Relaxed structures from a DFT study of Ti substituting for Cu at the (112)[1-10] symmetric tilt grain boundary in θ-CuAl2

They can include metastable forms and reference structures, such as a clean host or a free molecule. Learned potentials proposed many of the starting structures, and made any amorphous part.

A periodic cell (92 Al, 45 Cu and 1 Ti atoms), relaxed in r2SCAN with the first 26 atoms held:
138
Lattice="8.4873 4.8752 0 0 9.7504 0 0 0 24.1337" pbc="T T T"
Cu 2.206 10.492 0.028
Al 5.259 6.214 0.235
Cu 5.397 8.657 0.212
Al 5.373 11.349 0.301
Al 1.018 3.475 0.866
Al 1.043 8.431 1.056
Cu 7.33 7.245 1.544
Cu 3.241 7.186 1.645
Cu 7.439 12.091 1.563
Cu 3.236 2.311 1.651
Al 3.938 4.649 1.85
Al 6.684 4.675 1.794
Al 3.839 9.618 1.832
Al 6.823 9.653 1.849
Cu 1.075 7.252 22.241
Cu 5.279 7.357 22.188
Al 4.603 9.841 22.171
Cu 5.276 12.266 22.185
Cu 1.073 2.346 22.286
Al 7.438 8.477 22.813
Al 7.352 13.242 23.09
Al 3.236 3.047 23.456
Al 3.141 7.976 23.458
Al 8.261 5.855 23.911
Al 8.46 10.733 23.936
Cu 2.489 5.522 24.067
Al 1.086 1.103 2.4
Al 1.128 5.881 2.384
Al 5.33 7.308 3.075
Al 5.347 12.142 3.065
Cu 7.46 6.058 3.741
Al 2.423 3.555 3.811
Cu 3.236 6.022 3.787
Al 2.443 8.421 3.813
Al 8.258 8.447 3.774
Cu 3.224 10.919 3.814
Cu 7.491 10.955 3.788
Al 8.264 13.349 3.76
Al 5.367 4.752 4.44
Al 5.36 9.63 4.447
Al 1.111 1.265 5.208
Al 1.124 6.121 5.198
Al 4.039 2.423 5.843
Cu 7.495 4.872 5.84
Al 6.705 7.324 5.837
Cu 7.481 9.751 5.841
Cu 3.247 4.851 5.861
Al 4.014 7.289 5.861
Cu 3.254 9.722 5.862
Al 6.725 12.196 5.875
Al 1.12 3.62 6.522
Al 1.127 8.469 6.455
Al 5.389 4.954 7.257
Al 5.367 9.853 7.3
Cu 3.253 3.67 7.917
Al 2.502 6.125 7.932
Al 8.241 6.146 7.897
Cu 7.502 8.596 7.917
Al 2.504 10.998 7.874
Al 8.303 11.057 7.906
Cu 3.287 8.538 7.952
Cu 7.496 13.45 7.955
Al 5.385 7.295 8.553
Al 5.435 12.231 8.634
Al 1.167 8.495 9.152
Al 1.132 4.01 9.347
Al 4.104 4.954 9.912
Al 6.811 9.935 9.891
Cu 3.32 2.516 10.012
Cu 7.488 7.395 10.02
Al 4.078 9.765 9.982
Al 6.876 4.942 10.139
Cu 3.222 7.28 10.098
Al 1.137 1.407 10.234
Cu 7.594 12.291 10.192
Al 1.137 6.183 11.114
Al 5.424 6.98 11.286
Al 5.353 12.041 11.497
Al 0.84 9.074 11.698
Al 8.268 8.713 11.917
Cu 5.71 9.498 12.036
Al 2.738 3.725 12.054
Ti 2.991 10.918 12.212
Al 3.337 8.386 12.386
Cu 7.109 13.428 12.398
Cu 3.304 6.025 12.478
Al 7.466 6.09 12.99
Al 7.314 11.035 13.272
Al 5.026 4.572 13.517
Cu 1.002 2.509 13.628
Cu 0.962 7.432 13.618
Cu 5.235 7.293 13.69
Al 1.438 5.051 13.87
Al 4.566 9.986 14.118
Al 1.755 9.855 14.153
Al 7.301 8.523 14.513
Al 7.388 13.514 14.74
Al 3.232 2.534 14.815
Al 3.108 7.266 15.125
Cu 1.008 3.645 15.847
Al 5.914 6.089 15.839
Cu 5.18 3.672 15.861
Al 0.211 6.168 15.944
Cu 5.224 8.518 15.92
Al 0.124 1.286 15.958
Cu 1.025 8.521 15.951
Al 6.039 11.076 16.004
Al 3.105 4.957 16.496
Al 3.129 9.898 16.629
Al 7.357 8.504 17.304
Al 7.33 13.373 17.409
Cu 1.01 4.855 17.941
Al 1.766 2.431 17.956
Cu 5.213 4.888 17.981
Al 1.792 7.308 17.989
Al 4.481 7.327 17.995
Cu 0.988 9.75 18.001
Cu 5.242 9.758 18.017
Al 4.454 12.214 17.988
Al 7.356 6.161 18.608
Al 7.368 10.999 18.618
Al 3.12 4.835 19.372
Al 3.125 9.704 19.406
Cu 0.993 1.222 20.049
Al 0.197 3.588 20.008
Cu 0.989 6.08 20.022
Al 6.022 3.662 20.066
Cu 5.25 6.119 20.063
Al 0.2 8.471 20.052
Al 6.025 8.541 20.08
Cu 5.251 10.993 20.085
Al 3.125 2.483 20.705
Al 3.124 7.36 20.702
Al 7.371 5.931 21.393
Al 7.385 10.929 21.411
Al 1.72 4.74 21.92
Al 1.75 9.649 21.941
Al 4.536 4.925 22.09

A periodic cell (92 Al and 46 Cu atoms), relaxed in r2SCAN with the first 26 atoms held:
138
Lattice="8.4873 4.8752 0 0 9.7504 0 0 0 24.1337" pbc="T T T"
Cu 2.206 10.492 0.028
Al 5.259 6.214 0.235
Cu 5.397 8.657 0.212
Al 5.373 11.349 0.301
Al 1.018 3.475 0.866
Al 1.043 8.431 1.056
Cu 7.33 7.245 1.544
Cu 3.241 7.186 1.645
Cu 7.439 12.091 1.563
Cu 3.236 2.311 1.651
Al 3.938 4.649 1.85
Al 6.684 4.675 1.794
Al 3.839 9.618 1.832
Al 6.823 9.653 1.849
Cu 1.075 7.252 22.241
Cu 5.279 7.357 22.188
Al 4.603 9.841 22.171
Cu 5.276 12.266 22.185
Cu 1.073 2.346 22.286
Al 7.438 8.477 22.813
Al 7.352 13.242 23.09
Al 3.236 3.047 23.456
Al 3.141 7.976 23.458
Al 8.261 5.855 23.911
Al 8.46 10.733 23.936
Cu 2.489 5.522 24.067
Al 1.087 1.108 2.409
Al 1.132 5.884 2.393
Al 5.321 7.296 3.09
Al 5.345 12.13 3.074
Cu 7.449 6.042 3.741
Al 2.423 3.538 3.829
Cu 3.229 6.008 3.815
Al 2.438 8.411 3.829
Al 8.253 8.429 3.782
Cu 3.222 10.898 3.838
Cu 7.493 10.934 3.792
Al 8.256 13.333 3.768
Al 5.346 4.735 4.461
Al 5.35 9.618 4.464
Al 1.092 1.228 5.218
Al 1.116 6.106 5.227
Cu 7.469 4.849 5.844
Al 3.997 2.386 5.909
Cu 3.226 4.82 5.909
Al 3.989 7.256 5.903
Al 6.706 7.287 5.856
Cu 3.225 9.7 5.909
Cu 7.473 9.722 5.856
Al 6.707 12.165 5.864
Al 1.101 3.571 6.527
Al 1.098 8.45 6.529
Al 5.356 4.909 7.293
Al 5.353 9.796 7.287
Al 8.264 6.139 7.918
Cu 7.475 8.531 7.94
Al 8.256 11.017 7.933
Cu 7.472 13.402 7.945
Cu 3.225 3.626 8.004
Al 2.442 6.088 7.997
Cu 3.225 8.502 7.994
Al 2.445 10.958 7.996
Al 5.353 7.247 8.604
Al 5.349 12.119 8.637
Al 1.096 3.773 9.315
Al 1.089 8.628 9.313
Al 6.713 9.87 9.848
Al 6.76 4.992 9.866
Al 3.96 4.859 10.026
Al 3.931 9.73 10.041
Cu 3.218 2.4 10.125
Cu 3.217 7.287 10.127
Cu 7.427 7.403 10.157
Cu 7.39 12.259 10.19
Al 1.052 1.29 10.796
Al 1.067 6.181 10.816
Al 5.361 6.743 11.364
Al 5.32 11.586 11.505
Al 0.145 3.863 11.837
Al 0.113 8.729 11.837
Cu 6.15 4.119 12.066
Cu 6.18 9.09 12.08
Al 3.209 3.569 12.276
Cu 3.15 6.056 12.341
Al 3.231 8.447 12.318
Cu 3.091 10.927 12.345
Al 7.514 11.071 13.001
Al 7.462 6.178 13.057
Cu 1.141 2.503 13.596
Cu 1.149 7.375 13.593
Cu 5.243 7.437 13.709
Al 1.676 4.978 13.922
Al 4.733 4.966 13.921
Al 1.599 9.847 13.885
Al 4.739 10.017 13.918
Al 7.394 8.654 14.472
Al 7.33 13.441 14.454
Al 3.271 2.487 15.001
Al 3.171 7.325 15.143
Cu 1.037 3.664 15.845
Cu 1.029 8.556 15.839
Al 0.228 1.299 15.857
Cu 5.275 3.71 15.892
Al 0.238 6.177 15.861
Al 6.057 6.218 15.909
Cu 5.254 8.617 15.895
Al 6.058 11.112 15.935
Al 3.157 4.992 16.523
Al 3.142 9.93 16.516
Al 7.385 8.532 17.282
Al 7.387 13.402 17.287
Al 1.798 2.45 17.935
Cu 1.033 4.892 17.925
Al 1.791 7.336 17.937
Cu 1.02 9.773 17.923
Cu 5.264 4.932 17.978
Al 4.497 7.373 17.978
Cu 5.255 9.811 17.986
Al 4.498 12.248 17.977
Al 7.39 6.188 18.594
Al 7.389 11.051 18.59
Al 3.145 4.852 19.374
Al 3.134 9.72 19.361
Cu 1.012 1.228 20.016
Al 0.209 3.605 19.986
Cu 1.005 6.102 20.007
Al 0.225 8.491 20.002
Al 6.046 3.676 20.058
Cu 5.269 6.144 20.058
Al 6.033 8.563 20.07
Cu 5.264 11.007 20.076
Al 3.131 2.498 20.69
Al 3.132 7.382 20.687
Al 7.389 5.937 21.38
Al 7.399 10.926 21.399
Al 1.725 4.746 21.911
Al 1.759 9.654 21.923
Al 4.55 4.926 22.082

A slab (92 Al, 45 Cu and 1 Ti atoms), relaxed in r2SCAN with the first 26 atoms held:
138
Lattice="8.4873 4.8752 0 0 9.7504 0 0 0 36.73" pbc="T T F"
Al 4.653 9.861 16.33
Cu 5.326 12.283 16.344
Cu 1.134 2.365 16.442
Cu 1.128 7.278 16.404
Cu 5.34 7.372 16.353
Al 7.498 8.501 16.944
Al 7.402 13.268 17.236
Al 3.289 3.054 17.622
Al 3.202 7.982 17.62
Al 0.022 5.878 18.091
Al 8.321 5.877 18.073
Cu 2.542 5.522 18.235
Cu 2.274 10.495 18.33
Al 5.314 6.227 18.544
Cu 5.461 8.673 18.502
Al 5.428 11.358 18.605
Al 1.071 3.484 19.176
Al 1.094 8.432 19.334
Cu 7.394 7.242 19.864
Cu 7.496 12.094 19.878
Cu 3.29 2.313 19.969
Cu 3.291 7.186 19.957
Al 6.75 4.679 20.083
Al 3.899 9.619 20.14
Al 6.899 9.654 20.135
Al 3.986 4.658 20.159
Al 3.208 8.313 6.543
Al 3.203 3.48 6.977
Cu 3.201 6.042 7.179
Al 7.558 6.23 7.543
Al 7.326 11.101 7.539
Al 1.13 4.962 7.66
Al 5.262 4.968 7.69
Cu 1.136 7.435 7.792
Cu 5.272 7.442 7.806
Cu 1.14 2.538 7.92
Cu 5.266 12.293 7.931
Al 1.754 9.944 7.957
Al 4.643 9.949 7.977
Al 7.393 8.647 8.605
Al 7.494 13.518 8.596
Al 3.206 7.393 9.35
Al 3.206 2.399 9.47
Cu 1.095 3.789 10.005
Cu 5.313 3.795 10.024
Al 0.335 6.221 10.023
Al 6.066 6.237 10.045
Cu 1.07 8.615 10.011
Cu 5.328 8.626 10.04
Al 0.318 1.347 10.062
Al 6.086 11.109 10.081
Al 3.202 5.056 10.681
Al 3.197 9.831 10.71
Al 7.442 8.578 11.437
Al 7.439 13.453 11.435
Al 1.839 2.514 12.097
Cu 1.076 4.946 12.102
Cu 5.318 4.962 12.131
Al 1.844 7.389 12.09
Al 4.544 7.404 12.112
Cu 1.066 9.822 12.105
Cu 5.323 9.841 12.147
Al 4.56 12.284 12.12
Al 7.44 6.227 12.747
Al 7.441 11.101 12.753
Al 3.196 4.885 13.523
Al 3.192 9.728 13.518
Cu 1.067 1.269 14.182
Al 0.256 3.646 14.15
Al 6.098 3.705 14.21
Cu 1.059 6.145 14.174
Cu 5.324 6.173 14.214
Al 0.271 8.527 14.164
Al 6.086 8.587 14.227
Cu 5.314 11.037 14.23
Al 3.188 2.527 14.852
Al 3.19 7.407 14.861
Al 7.442 5.95 15.543
Al 7.452 10.951 15.558
Al 1.78 4.775 16.071
Al 1.817 9.681 16.084
Al 4.598 4.947 16.24
Al 1.143 1.1 20.707
Al 1.182 5.898 20.69
Al 5.377 7.296 21.393
Al 5.402 12.123 21.384
Cu 7.508 6.044 22.042
Al 2.464 3.545 22.134
Cu 3.281 6.021 22.13
Al 2.485 8.417 22.132
Al 8.299 8.431 22.096
Cu 7.546 10.933 22.105
Al 8.306 13.334 22.078
Cu 3.267 10.9 22.152
Al 5.404 4.736 22.725
Al 5.396 9.61 22.751
Al 1.133 1.229 23.543
Al 1.158 6.125 23.531
Cu 7.53 4.862 24.145
Al 4.026 2.398 24.235
Cu 3.254 4.822 24.202
Al 4.027 7.277 24.243
Al 6.768 7.28 24.172
Cu 3.253 9.693 24.217
Cu 7.521 9.704 24.167
Al 6.74 12.162 24.164
Al 1.145 3.584 24.861
Al 1.135 8.468 24.916
Al 5.369 4.969 25.459
Al 5.37 9.822 25.528
Al 8.319 11.014 26.194
Cu 7.498 13.364 26.235
Cu 3.269 3.655 26.338
Al 2.521 6.1 26.332
Al 8.325 6.124 26.304
Cu 3.239 8.504 26.342
Cu 7.506 8.498 26.288
Al 2.537 10.973 26.297
Al 5.326 7.353 27.021
Al 5.371 12.208 26.999
Al 1.141 3.571 27.643
Al 6.402 5.051 27.835
Al 1.014 8.47 27.792
Al 6.51 9.956 27.957
Cu 3.31 2.397 28.523
Al 3.323 4.841 28.647
Cu 3.181 7.258 28.572
Al 3.374 9.686 28.561
Cu 7.313 12.328 28.741
Al 1.109 1.173 28.873
Al 0.833 5.965 28.904
Ti 7.414 7.461 28.878
Cu 5.258 3.779 29.604
Cu 5.235 8.682 29.669
Al 5.182 6.273 29.883
Al 5.115 11.19 29.969
Al 7.48 4.875 30.137
Al 7.314 9.861 30.465

A slab (92 Al, 45 Cu and 1 Ti atoms), relaxed in r2SCAN with the first 26 atoms held:
138
Lattice="8.4873 4.8752 0 0 9.7504 0 0 0 36.73" pbc="T T F"
Al 4.653 9.861 16.33
Cu 5.326 12.283 16.344
Cu 1.134 2.365 16.442
Cu 1.128 7.278 16.404
Cu 5.34 7.372 16.353
Al 7.498 8.501 16.944
Al 7.402 13.268 17.236
Al 3.289 3.054 17.622
Al 3.202 7.982 17.62
Al 0.022 5.878 18.091
Al 8.321 5.877 18.073
Cu 2.542 5.522 18.235
Cu 2.274 10.495 18.33
Al 5.314 6.227 18.544
Cu 5.461 8.673 18.502
Al 5.428 11.358 18.605
Al 1.071 3.484 19.176
Al 1.094 8.432 19.334
Cu 7.394 7.242 19.864
Cu 7.496 12.094 19.878
Cu 3.29 2.313 19.969
Cu 3.291 7.186 19.957
Al 6.75 4.679 20.083
Al 3.899 9.619 20.14
Al 6.899 9.654 20.135
Al 3.986 4.658 20.159
Al 3.204 8.309 6.547
Al 3.199 3.477 6.977
Cu 3.197 6.037 7.185
Al 7.554 6.226 7.541
Al 7.321 11.097 7.539
Al 1.124 4.957 7.657
Al 5.26 4.964 7.688
Cu 1.131 7.431 7.791
Cu 5.268 7.438 7.809
Cu 1.136 2.534 7.919
Cu 5.262 12.29 7.931
Al 1.746 9.941 7.955
Al 4.638 9.946 7.979
Al 7.39 8.643 8.606
Al 7.49 13.514 8.595
Al 3.201 7.391 9.353
Al 3.202 2.395 9.47
Cu 1.091 3.785 10.004
Cu 5.31 3.792 10.024
Al 0.332 6.217 10.021
Al 6.064 6.234 10.045
Cu 1.066 8.611 10.01
Cu 5.324 8.623 10.042
Al 0.315 1.343 10.062
Al 6.084 11.106 10.081
Al 3.199 5.051 10.681
Al 3.193 9.829 10.712
Al 7.44 8.576 11.438
Al 7.436 13.45 11.435
Al 1.836 2.51 12.095
Cu 1.074 4.943 12.102
Cu 5.316 4.959 12.129
Al 1.84 7.386 12.088
Al 4.542 7.402 12.114
Cu 1.063 9.818 12.106
Cu 5.321 9.839 12.148
Al 4.556 12.282 12.12
Al 7.438 6.224 12.747
Al 7.44 11.097 12.753
Al 3.195 4.882 13.524
Al 3.19 9.726 13.521
Cu 1.065 1.267 14.182
Al 0.257 3.644 14.151
Al 6.097 3.704 14.207
Cu 1.058 6.143 14.174
Cu 5.323 6.171 14.212
Al 0.27 8.524 14.165
Al 6.086 8.585 14.226
Cu 5.314 11.037 14.231
Al 3.187 2.526 14.854
Al 3.192 7.404 14.863
Al 7.441 5.948 15.543
Al 7.451 10.952 15.561
Al 1.784 4.774 16.069
Al 1.816 9.68 16.084
Al 4.603 4.946 16.242
Al 1.138 1.107 20.71
Al 1.174 5.896 20.698
Al 5.378 7.277 21.389
Al 5.402 12.116 21.39
Al 2.458 3.547 22.129
Cu 3.264 6.015 22.13
Cu 7.521 6.04 22.052
Al 2.489 8.421 22.129
Al 8.306 8.428 22.107
Cu 3.263 10.896 22.135
Cu 7.544 10.913 22.131
Al 8.32 13.33 22.071
Al 5.408 4.731 22.68
Al 5.407 9.596 22.71
Al 1.156 1.252 23.58
Al 1.16 6.112 23.571
Al 3.996 2.408 24.172
Cu 3.238 4.82 24.219
Cu 7.559 4.851 24.16
Al 4.034 7.273 24.175
Al 6.813 7.276 24.205
Cu 3.248 9.71 24.21
Cu 7.585 9.674 24.224
Al 6.795 12.164 24.16
Al 1.142 8.47 24.921
Al 1.191 3.568 24.992
Al 5.413 5.1 25.322
Al 5.445 9.533 25.394
Cu 3.294 8.433 26.274
Al 8.278 10.993 26.325
Cu 7.481 13.415 26.307
Cu 3.376 3.693 26.391
Al 2.567 6.095 26.422
Al 8.23 6.055 26.406
Cu 7.563 8.483 26.412
Al 2.507 10.994 26.37
Al 5.448 11.963 26.538
Al 5.391 7.238 27.141
Al 1.202 8.687 27.701
Al 5.52 4.563 27.756
Al 4.551 9.851 27.816
Al 1.255 3.721 27.873
Cu 7.243 12.238 28.498
Cu 7.468 7.212 28.608
Ti 3.643 2.469 28.673
Cu 3.315 7.488 28.713
Al 7.385 9.697 28.676
Al 1.061 6.319 28.854
Al 1.259 1.333 28.974
Al 3.307 5.01 29.294
Al 7.689 4.762 29.383
Cu 5.48 8.593 29.692
Cu 5.494 3.794 30.02
Al 5.545 6.268 30.009
Al 3.253 9.707 30.044
Al 5.594 11.039 30.105

A slab (92 Al, 45 Cu and 1 Ti atoms, net moment 0.9 μB), relaxed in r2SCAN with the first 26 atoms held:
138
Lattice="8.4873 4.8752 0 0 9.7504 0 0 0 36.73" pbc="T T F"
Al 4.653 9.861 16.33
Cu 5.326 12.283 16.344
Cu 1.134 2.365 16.442
Cu 1.128 7.278 16.404
Cu 5.34 7.372 16.353
Al 7.498 8.501 16.944
Al 7.402 13.268 17.236
Al 3.289 3.054 17.622
Al 3.202 7.982 17.62
Al 0.022 5.878 18.091
Al 8.321 5.877 18.073
Cu 2.542 5.522 18.235
Cu 2.274 10.495 18.33
Al 5.314 6.227 18.544
Cu 5.461 8.673 18.502
Al 5.428 11.358 18.605
Al 1.071 3.484 19.176
Al 1.094 8.432 19.334
Cu 7.394 7.242 19.864
Cu 7.496 12.094 19.878
Cu 3.29 2.313 19.969
Cu 3.291 7.186 19.957
Al 6.75 4.679 20.083
Al 3.899 9.619 20.14
Al 6.899 9.654 20.135
Al 3.986 4.658 20.159
Al 3.208 8.31 6.541
Al 3.203 3.478 6.975
Cu 3.201 6.039 7.181
Al 7.559 6.227 7.54
Al 7.325 11.097 7.537
Al 1.13 4.958 7.657
Al 5.262 4.965 7.688
Cu 1.135 7.431 7.791
Cu 5.272 7.439 7.804
Cu 1.141 2.535 7.918
Cu 5.267 12.291 7.929
Al 1.752 9.941 7.953
Al 4.642 9.946 7.975
Al 7.393 8.644 8.603
Al 7.493 13.515 8.594
Al 3.205 7.392 9.348
Al 3.207 2.397 9.468
Cu 1.096 3.786 10.003
Cu 5.314 3.793 10.023
Al 0.336 6.218 10.021
Al 6.068 6.234 10.044
Cu 1.069 8.612 10.008
Cu 5.327 8.623 10.039
Al 0.319 1.345 10.06
Al 6.086 11.105 10.079
Al 3.203 5.053 10.68
Al 3.197 9.829 10.709
Al 7.442 8.576 11.434
Al 7.439 13.45 11.435
Al 1.84 2.511 12.095
Cu 1.077 4.943 12.101
Cu 5.319 4.959 12.129
Al 1.843 7.386 12.087
Al 4.544 7.402 12.112
Cu 1.067 9.819 12.104
Cu 5.324 9.839 12.145
Al 4.559 12.283 12.118
Al 7.441 6.226 12.747
Al 7.442 11.097 12.752
Al 3.198 4.88 13.524
Al 3.193 9.726 13.518
Al 0.257 3.643 14.149
Cu 1.067 1.266 14.18
Al 6.098 3.704 14.209
Cu 1.06 6.143 14.173
Cu 5.324 6.171 14.212
Al 0.272 8.525 14.163
Al 6.085 8.586 14.226
Cu 5.315 11.036 14.23
Al 3.186 2.525 14.854
Al 3.192 7.405 14.861
Al 7.442 5.949 15.543
Al 7.452 10.949 15.559
Al 1.778 4.774 16.072
Al 1.815 9.68 16.086
Al 4.596 4.947 16.239
Al 1.141 1.106 20.708
Al 1.182 5.888 20.693
Al 5.373 7.306 21.39
Al 5.403 12.122 21.388
Cu 7.501 6.054 22.041
Al 2.457 3.542 22.128
Cu 3.277 6.018 22.125
Al 2.496 8.423 22.145
Al 8.29 8.439 22.118
Cu 7.545 10.928 22.103
Al 8.313 13.332 22.069
Cu 3.275 10.903 22.15
Al 5.393 4.743 22.736
Al 5.405 9.611 22.784
Al 1.147 1.245 23.534
Al 1.151 6.103 23.54
Cu 7.534 4.866 24.117
Al 4.014 2.4 24.243
Cu 3.24 4.821 24.2
Al 4.032 7.271 24.223
Al 6.761 7.287 24.213
Cu 3.291 9.711 24.226
Cu 7.508 9.72 24.201
Al 6.737 12.151 24.15
Al 1.194 8.479 24.848
Al 1.102 3.589 24.895
Al 5.374 4.928 25.483
Al 5.391 9.854 25.64
Cu 7.554 13.38 26.14
Cu 3.206 3.641 26.303
Al 2.56 6.109 26.34
Al 8.312 6.108 26.278
Cu 3.294 8.515 26.337
Al 2.52 10.954 26.34
Al 8.34 10.988 26.252
Cu 7.463 8.546 26.356
Al 5.363 7.244 26.975
Al 5.305 12.255 27.016
Al 1.101 3.633 27.723
Al 1.18 8.594 27.686
Al 6.48 4.869 27.921
Al 6.47 10.158 28.188
Cu 7.543 12.342 28.337
Cu 3.232 2.422 28.5
Cu 7.449 7.132 28.488
Al 3.619 4.809 28.552
Cu 3.337 7.285 28.569
Al 3.733 9.79 28.571
Al 1.104 6.09 28.879
Al 1.165 1.211 29.071
Cu 5.518 8.356 29.445
Ti 5.43 3.237 29.849
Al 5.47 6.027 30.049
Al 8.072 8.904 30.03
Al 7.882 14.177 30.184
Al 7.462 11.377 30.653
